Relaxed crystal structures

Sr2GaTcO6 (P4/mmm), relaxed in r2SCAN:
{"group": "P4/mmm", "cell": {"a": 5.56, "c": 3.876}, "sites": [["Sr", "2e", 0, 0.5, 0.5], ["Tc", "1a", 0, 0, 0], ["Ga", "1c", 0.5, 0.5, 0], ["O", "4j", 0.2464, 0.2464, 0], ["O", "1b", 0, 0, 0.5], ["O", "1d", 0.5, 0.5, 0.5]]}

Sr2InTcO6 (P4/m), relaxed in r2SCAN:
{"group": "P4/m", "cell": {"a": 5.655, "c": 4.108}, "sites": [["Sr", "2f", 0, 0.5, 0.5], ["Tc", "1a", 0, 0, 0], ["In", "1c", 0.5, 0.5, 0], ["O", "4j", 0.1806, 0.2882, 0], ["O", "1b", 0, 0, 0.5], ["O", "1d", 0.5, 0.5, 0.5]]}

Ba2TcO4 (I4/mmm), relaxed in r2SCAN:
{"group": "I4/mmm", "cell": {"a": 4.025, "c": 13.412}, "sites": [["Ba", "4e", 0, 0, 0.3543], ["Tc", "2a", 0, 0, 0], ["O", "4c", 0, 0.5, 0], ["O", "4e", 0, 0, 0.1531]]}

Sr2GeTcO6 (P4/mmm), relaxed in r2SCAN:
{"group": "P4/mmm", "cell": {"a": 3.891, "c": 7.771}, "sites": [["Sr", "2h", 0.5, 0.5, 0.258], ["Tc", "1a", 0, 0, 0], ["Ge", "1b", 0, 0, 0.5], ["O", "2f", 0, 0.5, 0], ["O", "2e", 0, 0.5, 0.5], ["O", "2g", 0, 0, 0.2617]]}
